Relaxed structures from a DFT study of the reaction SiH3(g) + H* → SiH4(g) (abstraction by a radical) at a surface Si atom on H-covered Si(110)

They can include metastable forms and reference structures, such as a clean host or a free molecule. Learned potentials proposed many of the starting structures, and made any amorphous part.

A slab (H27Si61, net moment 1 μB), relaxed in r2SCAN+rVV10 with the first 24 atoms held:
88
Lattice="11.5311 0 0 0 10.8716 0 0 0 27.5" pbc="T T F"
H 0 0.499 6
H 3.844 0.499 6
H 7.687 0.499 6
H 1.922 3.578 6
H 5.766 3.578 6
H 9.609 3.578 6
H 0 5.934 6
H 3.844 5.934 6
H 7.687 5.934 6
H 1.922 9.014 6
H 5.766 9.014 6
H 9.609 9.014 6
Si 0 1.359 7.217
Si 3.844 1.359 7.217
Si 7.687 1.359 7.217
Si 1.922 2.718 7.217
Si 5.766 2.718 7.217
Si 9.609 2.718 7.217
Si 0 6.795 7.217
Si 3.844 6.795 7.217
Si 7.687 6.795 7.217
Si 1.922 8.154 7.217
Si 5.766 8.154 7.217
Si 9.609 8.154 7.217
Si 1.922 4.081 9.131
Si 5.765 4.08 9.126
Si 9.61 4.08 9.126
Si 3.846 5.438 9.131
Si 7.687 5.437 9.132
Si 11.529 5.438 9.131
Si 1.922 9.51 9.13
Si 5.767 9.511 9.133
Si 9.607 9.511 9.133
Si 0 10.868 9.129
Si 3.844 10.868 9.129
Si 7.687 10.869 9.128
Si 0 1.356 11.045
Si 3.844 1.356 11.045
Si 7.687 1.363 11.042
Si 1.922 2.715 11.046
Si 5.766 2.714 11.036
Si 9.609 2.714 11.036
Si 1.922 8.141 11.044
Si 3.853 6.796 11.054
Si 7.687 6.791 11.056
Si 11.522 6.796 11.054
Si 5.775 8.164 11.063
Si 9.6 8.164 11.063
Si 7.687 0.074 13
Si 1.922 4.073 12.966
Si 5.768 4.059 12.96
Si 9.607 4.059 12.96
Si 3.848 5.428 12.97
Si 7.687 5.425 12.975
Si 11.527 5.428 12.97
Si 1.922 9.498 12.957
Si 5.79 9.538 12.982
Si 9.585 9.538 12.982
Si 0.002 10.856 12.956
Si 3.841 10.857 12.957
Si 0.021 1.336 14.869
Si 3.823 1.336 14.87
Si 1.922 2.702 14.874
Si 5.714 2.704 14.884
Si 9.661 2.704 14.884
Si 3.849 6.803 14.875
Si 7.687 6.798 14.883
Si 11.526 6.802 14.875
Si 1.922 8.138 14.872
Si 5.77 8.149 14.88
Si 9.605 8.148 14.88
Si 7.688 1.432 15.136
H 7.687 0.114 15.868
H 0.019 0.471 16.089
H 3.825 0.471 16.089
H 1.921 3.566 16.094
H 5.595 3.633 16.051
H 9.78 3.633 16.051
H 3.851 5.937 16.094
H 7.687 5.924 16.096
H 11.524 5.937 16.094
H 1.922 9.016 16.082
H 5.764 9.001 16.108
H 9.611 9.001 16.109
Si 7.686 2.224 17.538
H 7.686 3.697 17.72
H 6.473 1.639 18.171
H 8.898 1.639 18.17

A slab (H23Si60, net moment 1 μB), relaxed in r2SCAN+rVV10 with the first 24 atoms held:
83
Lattice="11.5311 0 0 0 10.8716 0 0 0 27.5" pbc="T T F"
H 0 0.499 6
H 3.844 0.499 6
H 7.687 0.499 6
H 1.922 3.578 6
H 5.766 3.578 6
H 9.609 3.578 6
H 0 5.934 6
H 3.844 5.934 6
H 7.687 5.934 6
H 1.922 9.014 6
H 5.766 9.014 6
H 9.609 9.014 6
Si 0 1.359 7.217
Si 3.844 1.359 7.217
Si 7.687 1.359 7.217
Si 1.922 2.718 7.217
Si 5.766 2.718 7.217
Si 9.609 2.718 7.217
Si 0 6.795 7.217
Si 3.844 6.795 7.217
Si 7.687 6.795 7.217
Si 1.922 8.154 7.217
Si 5.766 8.154 7.217
Si 9.609 8.154 7.217
Si 3.844 0 9.132
Si 7.687 0 9.132
Si 1.922 4.077 9.13
Si 5.765 4.079 9.126
Si 9.608 4.077 9.13
Si 0 5.433 9.129
Si 3.844 5.435 9.129
Si 7.687 5.435 9.129
Si 1.922 9.514 9.13
Si 5.765 9.514 9.131
Si 9.609 9.514 9.13
Si 0 10.871 9.129
Si 0 1.358 11.049
Si 1.921 2.717 11.049
Si 5.765 2.719 11.044
Si 9.609 2.717 11.049
Si 0 6.792 11.047
Si 3.844 6.795 11.048
Si 7.686 6.795 11.048
Si 1.921 8.151 11.046
Si 9.609 8.15 11.046
Si 3.844 1.36 11.052
Si 7.687 1.36 11.052
Si 5.765 8.155 11.051
Si 1.921 4.076 12.968
Si 5.765 4.084 12.968
Si 9.609 4.076 12.968
Si 0 5.435 12.968
Si 3.841 5.437 12.968
Si 7.69 5.437 12.968
Si 1.919 9.507 12.967
Si 5.765 9.514 12.974
Si 9.611 9.506 12.967
Si 0 10.867 12.966
Si 3.84 10.869 12.969
Si 7.69 10.869 12.969
Si 5.765 2.671 14.819
Si 0 1.363 14.876
Si 3.838 1.369 14.887
Si 7.693 1.369 14.887
Si 1.917 2.711 14.88
Si 9.613 2.711 14.88
Si 0 6.801 14.88
Si 3.844 6.801 14.88
Si 7.687 6.801 14.88
Si 1.921 8.143 14.88
Si 5.765 8.143 14.882
Si 9.609 8.143 14.881
H 0 0.49 16.091
H 3.85 0.496 16.099
H 7.682 0.496 16.099
H 1.91 3.584 16.093
H 9.621 3.584 16.094
H 0 5.925 16.092
H 3.846 5.921 16.089
H 7.684 5.921 16.089
H 1.92 9.02 16.091
H 5.765 9.016 16.096
H 9.61 9.02 16.091
